Relaxed surfaces of Ga2Cd27Be6S35 (P1)

Miller indices refer to the conventional cell with roughly a = 10.6 Å, b = 10.6 Å, c = 14.4 Å, alpha = 84.2°, beta = 98.9°, gamma = 94.5°. A slab's termination, or an adsorbate's site, needn't be the most stable one. Unless it was free, the lattice is the bulk crystal's, which may come from another functional.

A (110) slab (12 Be, 54 Cd, 4 Ga and 70 S atoms), relaxed in r2SCAN with the first 56 atoms held:
140
Lattice="14.4227 0 0 -2.5018 15.3711 0 0 0 28.689" pbc="T T F"
S 8.241 4.952 11.74
Be 6.806 6.552 11.665
Cd 10.786 14.601 11.765
S -1.864 12.819 11.911
S 2.287 11.922 12.027
S 4.846 5.818 12.054
Cd 2.949 7.554 12.121
S 8.531 13.467 12.088
Cd 9.561 0.182 12.197
Cd -0.782 8.22 12.527
Be 5.671 1.048 12.743
S 0.818 6.286 12.782
S 11.311 7.277 12.924
Cd 9.589 9.127 12.858
S 4.691 14.928 12.862
S 3.732 0.187 13.087
Cd 1.892 1.906 13.222
S 7.34 7.985 13.169
Cd 5.769 9.99 13.213
Cd 12.426 2.817 13.496
S 14.001 0.787 13.696
Be 2.053 10.97 13.848
S 3.418 9.329 13.899
S 10.141 1.875 13.986
Cd 8.345 3.675 13.95
S 0.057 10.072 14.07
S 6.106 2.522 14.235
Cd -1.893 11.67 14.159
Cd 4.601 4.584 14.276
Cd 8.628 12.467 14.413
Be 0.825 5.379 14.722
S 2.25 3.838 14.766
S 10.314 10.62 14.822
S 6.332 11.677 15.019
Cd 4.633 13.562 15.01
S 13.261 4.596 15.091
Cd 11.324 6.264 15.241
S 2.406 12.403 15.409
Cd 0.97 14.521 15.397
Cd 7.553 7.147 15.573
S -1.423 13.545 15.845
Ga 11.34 15.123 15.752
S 9.127 5.159 15.882
S 5.265 6.22 16.102
Cd 3.499 8.028 16.078
S 9.225 14.314 16.084
Cd 9.975 0.863 16.298
S 1.271 6.797 16.292
Cd -0.236 8.843 16.292
Cd 6.152 1.685 16.655
S 11.754 8.207 16.841
Be 10.282 9.756 16.787
S 5.31 15.099 16.953
S 3.757 0.992 17.109
S 8.329 8.986 17.17
Ga 1.986 2.987 17.255
S 12.056 2.847 7.595
S 7.947 3.869 7.592
Cd 10.357 4.497 7.791
S -1.989 12.324 7.843
Ga -1.239 8.018 7.889
S 3.981 4.894 8.05
Cd 6.325 5.539 8.194
S 1.465 11.764 8.317
Be -0.148 12.924 8.394
Cd 10.474 13.682 8.394
S -0.006 5.988 8.499
Cd 2.311 6.588 8.595
S 8.213 12.727 8.552
S 4.394 13.837 8.649
Cd 6.713 14.676 8.823
S 10.927 6.764 8.859
S 0.295 14.799 9.156
Cd 5.222 0.098 9.275
Be 11.815 2.203 9.448
Cd 1.103 1.207 9.542
Cd 9.215 8.352 9.473
S 13.186 0.504 9.605
S 6.874 7.487 9.698
S 2.923 8.777 9.849
Cd 5.298 9.393 9.867
S 9.849 1.383 9.991
Cd 7.929 3.065 9.994
Cd 12.109 11.112 10.039
Ga 1.42 10.595 10.168
S -0.517 9.378 10.309
Cd 4.107 3.973 10.42
Be 8.201 12.041 10.519
Cd -0.045 4.905 10.743
S 9.678 10.472 10.664
S 5.712 1.994 10.795
S 1.79 3.079 10.925
S 6.223 11.31 11.042
S 12.243 3.584 11.094
Cd 10.679 5.582 11.142
Cd 4.399 13.118 11.07
Cd 0.455 13.712 11.574
Cd 12.979 3.361 17.305
Cd 6.414 10.611 17.318
S -0.104 1.197 17.409
Cd 2.589 11.43 17.717
S 10.566 2.722 17.928
Be 9.096 4.34 17.897
S 4.211 9.548 18.008
S 0.3 10.511 18.121
S 7.125 3.489 18.198
S 10.73 11.303 18.198
Cd -1.387 12.402 18.181
Cd 5.392 5.329 18.583
Cd 9.169 13.289 18.555
Cd 1.679 6.063 18.733
Be 5.327 14.198 18.894
S -0.829 5.239 18.962
S 6.733 12.533 18.972
S 3.274 13.522 19.081
Cd 11.606 6.932 19.179
S 3.268 4.172 19.444
S 9.505 5.656 19.421
Cd 1.235 15.181 19.418
Cd 8.053 7.712 19.564
Cd 10.452 0.977 19.735
Cd 0.146 0.211 19.897
Be 4.182 8.585 20
Cd 6.653 1.911 20.075
Cd 0.232 8.956 20.106
S -0.676 13.756 20.098
S 5.69 7.186 20.152
Cd 10.764 10.011 20.324
S 9.744 14.834 20.43
S 8.276 0.086 20.474
Cd 0.11 3.767 20.526
S 2.308 7.748 20.452
Be 3.064 2.627 20.715
Cd 6.822 10.742 20.811
Cd 3.717 11.936 20.765
S 12.48 8.414 21.04
S 4.551 1.398 21.212
S 8.699 9.376 21.438
S 1.257 1.995 21.489
S 4.591 9.979 21.66

A (110) slab (12 Be, 54 Cd, 4 Ga and 70 S atoms), relaxed in r2SCAN with the first 57 atoms held:
140
Lattice="14.4227 0 0 -2.5018 15.3711 0 0 0 28.3816" pbc="T T F"
S 2.25 3.838 11.397
Be 0.825 5.379 11.354
S 10.314 10.62 11.453
Cd 4.633 13.562 11.641
S 13.261 4.596 11.723
S 6.332 11.677 11.65
Cd 11.324 6.264 11.873
S 2.406 12.403 12.041
Cd 0.97 14.521 12.028
Cd 7.553 7.147 12.204
Ga 11.34 15.123 12.384
S 9.127 5.159 12.514
S -1.423 13.545 12.476
S 5.265 6.22 12.734
Cd 3.499 8.028 12.71
S 9.225 14.314 12.716
Cd 9.975 0.863 12.929
S 1.271 6.797 12.924
Cd -0.236 8.843 12.923
Cd 6.152 1.685 13.287
Be 10.282 9.756 13.418
S 11.754 8.207 13.472
S 5.31 15.099 13.584
S 3.757 0.992 13.74
S 8.329 8.986 13.801
Ga 1.986 2.987 13.887
S -0.094 1.244 13.968
Cd 13 3.412 13.957
Cd 6.394 10.658 13.968
Cd 2.629 11.534 14.413
S 10.584 2.725 14.542
Be 9.1 4.254 14.453
S 4.21 9.549 14.648
S 0.321 10.515 14.739
S 7.169 3.454 14.846
Cd -1.384 12.361 14.769
S 10.757 11.229 14.923
Cd 9.167 13.207 15.04
Cd 5.413 5.274 15.08
Cd 1.553 5.912 15.342
Be 5.335 14.188 15.521
Cd 11.816 6.866 15.62
S 6.77 12.588 15.595
S 13.589 5.084 15.766
S 3.317 4.187 15.882
S 9.562 5.732 15.943
S 3.375 13.454 15.91
Cd 1.478 15.19 15.976
Cd 8.09 7.818 16.052
Cd 0.249 0.485 16.382
Be 4.2 8.684 16.598
S -0.653 13.922 16.637
Cd 10.62 1.392 16.713
S 5.721 7.193 16.717
S 9.84 14.913 16.779
S 2.261 7.823 16.942
S 8.371 0.25 17.024
S 1.9 2.831 7.275
S 9.608 10.716 7.344
S 6.018 1.747 7.385
Cd 4.309 3.378 7.534
S 6.108 11.157 7.528
S 12.29 3.658 7.675
Be 8.03 11.743 7.778
Cd 0.184 4.426 7.885
Cd 4.281 12.619 8.212
S 8.207 4.879 8.275
Cd 10.611 5.342 8.272
S -1.756 12.595 8.302
S 2.045 11.642 8.448
S 4.947 5.72 8.62
Cd 0.481 13.545 8.66
S 8.475 13.595 8.726
Be 6.924 6.299 8.834
Cd 10.892 14.147 8.768
Be 5.705 1.078 9.224
Cd 9.409 0.05 9.283
Cd 3.176 7.275 9.31
Cd 9.603 9.291 9.279
S 0.859 6.333 9.396
S 4.555 14.778 9.444
S 11.317 7.391 9.518
Cd -0.791 8.183 9.588
Cd 1.882 1.984 9.679
S 3.731 0.254 9.752
S 7.394 8.003 9.814
Cd 5.841 10.017 9.761
Cd 12.464 2.815 10.064
S 14.012 0.755 10.271
Be 2.021 10.983 10.415
Cd 8.283 3.716 10.527
S 3.472 9.383 10.535
S 10.141 1.957 10.617
Cd 12.454 11.738 10.684
S 0.047 10.155 10.773
S 6.129 2.464 10.87
Cd 4.642 4.497 10.987
Cd 8.634 12.447 11.097
Cd 0.368 9.446 16.995
Cd 6.836 2.263 17.068
Cd 10.916 10.457 17.374
S 12.524 8.431 17.515
S 4.483 1.623 17.748
Be 3.147 3.349 17.791
S 8.682 9.443 17.824
Cd 7.015 11.331 17.841
S 1.095 2.398 17.887
S 4.661 10.245 17.965
Cd 13.581 4.039 18.125
Cd 3.239 12.309 18.253
Cd 9.828 5.098 18.379
S 11.301 2.921 18.647
S 7.424 4.176 18.707
S 0.751 11.388 18.689
Be -0.823 13.024 18.669
S 11.709 12.198 18.997
Cd 5.571 5.981 19.067
Cd 1.951 6.544 19.231
Cd 9.763 13.854 19.178
S 3.5 4.596 19.414
Cd 6.047 14.584 19.468
Cd 1.872 15.215 19.509
Cd 0.609 0.786 19.738
Ga 12.509 7.428 19.654
S -0.379 5.793 19.836
S 7.643 12.712 19.787
Cd 4.651 9.026 20.129
Be 11.305 1.523 20.177
S 10.47 6.641 20.186
S 3.755 13.809 20.166
S -0.312 14.325 20.195
Cd 8.34 2.71 20.286
Ga 0.623 9.779 20.266
Cd 8.695 8.641 20.365
S 12.844 0.415 20.753
Cd 10.635 10.486 20.842
S 6.443 7.561 20.854
S 2.318 8.56 20.94
S -1.325 9.154 21.089
S 9.598 0.967 21.154

A (101) slab (12 Be, 54 Cd, 4 Ga and 70 S atoms), relaxed in r2SCAN with the first 63 atoms held:
140
Lattice="10.6336 0 0 2.1883 18.9291 0 0 0 30.4005" pbc="T T F"
Cd 5.885 9.033 11.653
S 8.205 1.986 11.827
Cd 8.886 18.87 11.909
S 1.283 3.271 12.12
Cd 9.834 10.338 12.242
Cd 10.496 1.108 12.442
S 5.175 4.51 12.353
S 11.626 12.102 12.476
S 4.261 13.006 12.596
Cd 3.662 2.507 12.745
Be 2.9 11.375 12.81
S 8.198 14.515 12.985
S 9.174 5.665 13.129
Cd 6.695 12.486 13.096
Cd 7.409 3.804 13.379
S 5.123 17.021 13.525
Ga 0.674 4.918 13.588
S 2.046 6.754 13.598
S 11.83 16.004 13.564
Cd 10.495 13.86 13.834
Cd 3.541 15.058 13.902
S 5.957 8.125 14.014
Cd 4.469 6.109 14.211
S 9.195 18.154 14.346
Cd 7.385 16.358 14.508
S 9.599 9.578 14.708
S 10.296 0.276 14.831
Cd 8.262 7.442 14.814
S 2.952 10.491 14.768
Be 11.168 17.529 14.89
S 3.667 1.719 15.146
Cd 1.264 8.631 15.255
Cd 4.298 18.662 15.282
S 6.974 11.697 15.52
S 0.713 4.116 15.669
Cd 5.218 9.862 15.72
S 7.279 3.193 15.832
Cd 5.98 0.988 15.862
Be 8.927 11.067 16.104
S 10.241 12.75 16.105
Cd 9.632 2.327 16.246
S 3.596 14.155 16.269
Cd 2.054 12.15 16.472
S 4.673 5.357 16.63
Cd 2.938 3.531 16.776
S 11.149 16.754 16.894
Cd 5.917 13.465 17.009
S 7.208 15.679 16.966
S 7.94 6.412 17.067
Be 6.651 4.76 17.193
Cd 9.563 14.818 17.412
S 1.114 7.491 17.51
Cd 2.832 16.084 17.67
S 4.617 17.882 17.711
Ga 10.225 5.32 17.828
S 8.911 10.271 18.092
Cd 3.508 7.022 18.198
S 4.91 9.178 18.152
S 7.883 18.917 18.194
Be 6.577 17.227 18.292
Cd 7.292 8.347 18.538
S 9.703 1.449 18.621
Cd 10.324 18.408 18.642
S 4.488 8.969 6.99
S 5.743 0.051 7.441
S 8.204 10.392 7.773
S 8.871 0.95 7.967
S 2.2 2.203 8.008
Cd 3.711 7.107 8.144
Cd 6.657 8.604 8.228
S 1.528 11.456 8.434
Be 9.621 18.643 8.526
Cd 6.637 17.456 8.631
Cd 10.349 9.844 8.736
S 5.771 12.487 8.682
Cd 3.939 10.778 8.806
Cd 0.489 0.695 8.856
Cd 4.486 1.85 8.931
S 5.843 3.912 8.915
S 9.741 4.876 8.853
Be 7.632 11.74 9.33
Cd 8.148 2.989 9.353
S 9.211 13.244 9.385
Cd 1.287 3.957 9.539
S 2.042 14.661 9.635
S 3.133 5.773 9.984
Ga 11.387 12.865 10.046
S 9.715 17.294 10.098
S 6.473 7.016 10.192
Cd 4.371 13.864 10.171
Be 5.22 5.209 10.351
S 5.781 16.098 10.353
Cd 8.936 6.348 10.636
Cd 8.243 15.193 10.566
S 10.491 8.384 10.734
S 3.179 18.327 10.957
Cd 11.99 16.552 11.079
S 4.282 0.502 11.277
Cd 2.235 7.805 11.296
S 3.551 9.93 11.305
S 7.556 10.893 11.321
Be 5.168 17.777 11.562
Cd 11.216 9.547 18.899
S 2.351 11.376 18.877
S 2.724 2.954 19.233
S 6.739 3.879 19.172
Cd 1.409 0.736 19.278
S 5.746 12.398 19.301
Be 4.299 10.775 19.467
Cd 5.029 2.011 19.742
S 9.765 13.874 19.722
Cd 8.207 11.934 19.922
Cd 4.944 14.546 20.183
S 2.637 15.276 20.151
Cd 9.016 3.261 20.305
S 6.519 16.504 20.337
S 10.836 5.02 20.511
Cd 5.737 5.615 20.58
S 3.371 6.218 20.632
Cd 12.114 13.05 20.693
Cd 8.879 15.897 20.754
Be 2.184 4.396 20.97
S 7.349 7.465 21.027
S 10.666 17.521 21.073
Cd 9.757 6.97 21.363
Cd 2.812 8.504 21.509
S 11.02 9.078 21.484
S 4.327 10.386 21.534
Cd 5.797 18.583 21.71
S 3.374 18.761 21.663
Cd 6.645 9.721 21.888
Cd 7.615 0.629 22.138
S 5.269 1.329 22.168
Be 10.392 10.922 22.331
S 8.396 11.329 22.366
Ga 2.137 16.55 22.373
Cd 0.717 2.234 22.644
S 8.907 2.6 22.744
S 2.631 3.646 22.736
S 11.726 12.19 22.907

A (01-1) slab (12 Be, 54 Cd, 4 Ga and 70 S atoms), relaxed in r2SCAN with the first 65 atoms held:
140
Lattice="10.6137 0 0 2.7906 18.5212 0 0 0 30.5329" pbc="T T F"
Be 10.515 8.618 11.474
S 11.105 13.255 11.518
S 9.312 6.861 11.607
Cd 8.052 2.133 11.754
Cd 8.743 14.086 11.888
S 5.148 5.449 12.1
Cd 6.86 7.325 12.087
S 9.558 18.511 12.172
S 7.063 12.228 12.309
Cd 4.457 1.085 12.445
Be 5.036 12.925 12.591
S 5.723 17.601 12.659
S 3.759 11.268 12.769
Cd 2.956 6.497 12.928
Cd 3.406 18.477 13.156
S 10.398 9.76 13.291
Cd 11.982 11.722 13.335
S 1.52 4.395 13.369
S 12.296 16.63 13.425
Cd 9.799 5.428 13.653
Be 10.278 17.301 13.793
S 8.213 3.458 13.871
Cd 8.032 10.533 14.012
S 8.996 15.598 13.955
Cd 5.849 4.284 14.259
S 6.914 8.299 14.381
S 4.999 14.118 14.4
Cd 6.569 16.135 14.538
S 4.158 2.407 14.594
Ga 4.878 9.994 14.797
Be 2.178 3.139 14.972
S 3.097 8.008 14.958
Cd 2.749 15.033 15.113
S 0.88 1.441 15.197
Cd 11.26 8.514 15.336
S 11.82 13.025 15.595
S 10.256 18.463 15.583
Cd 9.049 1.952 15.727
S 9.546 6.684 15.849
Cd 9.484 14.075 15.918
Be 7.501 7.297 16.092
S 8.057 12.01 16.105
Cd 5.162 0.792 16.299
S 6.166 5.654 16.37
Cd 5.704 12.864 16.496
S 2.187 4.315 16.746
Cd 3.744 6.363 16.774
S 6.515 17.265 16.814
S 3.967 11.106 17.099
Cd 4.241 18.393 17.131
S 2.722 16.358 17.255
Ga 1.883 11.822 17.443
Cd 10.505 5.065 17.55
S 11.194 9.938 17.538
Cd 10.98 17.188 17.665
S 7.283 8.534 17.899
S 9.017 3.05 18.019
Cd 8.763 10.571 18.055
S 9.201 15.399 18.072
Cd 6.702 4.113 18.315
Be 7.187 16.052 18.444
S 5.173 2.105 18.455
S 5.943 14.328 18.605
Cd 5.016 9.404 18.688
Cd 2.845 3.039 18.856
S 9.902 1.318 7.269
S 8.217 6.588 7.365
S 9.983 13.312 7.454
S 5.979 0.132 7.78
S 6.899 12.323 8.099
Cd 11.095 15.28 8.055
Cd 7.715 1.873 8.152
Cd 9.172 8.437 8.396
S 2.887 11.096 8.473
Be 8.248 13.75 8.455
S 4.441 5.276 8.565
Cd 6.079 7.047 8.558
S 4.832 17.742 8.572
Cd 3.859 0.906 8.746
S 0.695 4.401 8.921
Ga 0.06 0.249 9
Cd 4.644 12.704 9.019
Cd 11.368 12.033 9.293
Cd 2.305 6.16 9.431
Cd 9.094 5.285 9.519
S 12.044 16.849 9.533
S 8.062 15.336 9.752
S 7.172 3.619 9.896
Cd 9.502 17.511 9.885
S 9.837 10.029 9.982
S 5.914 8.888 10.236
Cd 7.4 10.944 10.171
Be 5.138 4.29 10.278
S 3.85 2.61 10.54
Cd 5.721 16.311 10.476
Cd 3.539 9.91 10.639
S 4.39 14.219 10.988
S 10.452 1.263 11.083
Cd 1.399 3.31 11.071
S 1.903 7.996 11.057
Cd 12.7 15.186 11.434
S 3.631 7.3 19.14
S 1.117 1.218 19.214
Cd 3.578 14.962 19.209
S 12.432 13.078 19.327
Cd 1.36 8.394 19.526
S 10.452 6.387 19.64
Be 9.769 1.906 19.687
S 8.465 0.106 19.795
Cd 8.177 7.341 20.039
Cd 10.117 13.903 20.044
S 7.103 17.301 20.165
Cd 6.048 0.613 20.345
S 8.766 11.728 20.311
S 6.395 5.537 20.402
Cd 6.386 12.732 20.71
S 4.815 10.781 20.794
Be 4.374 6.119 20.881
S 3.116 4.35 21.01
Cd 4.912 18.355 21.139
Be 9.488 10.141 21.439
S 3.552 16.222 21.417
Cd 11.729 16.724 21.411
S 9.761 2.868 21.536
Cd 7.471 3.666 21.633
S 11.494 9.732 21.635
Cd 2.511 11.697 21.625
Cd 11.067 5.003 21.914
Cd 7.686 15.679 21.972
S 8.277 8.72 22.158
Cd 5.809 8.926 22.158
S 10.075 15.144 22.225
Ga 3.768 2.581 22.256
S 5.886 1.963 22.522
Be 4.078 14.516 22.562
S 4.226 7.137 22.653
Cd 1.616 7.262 22.786
S 6.052 14.075 22.801
S 2.313 1.277 23.13
S 2.609 13.456 23.244
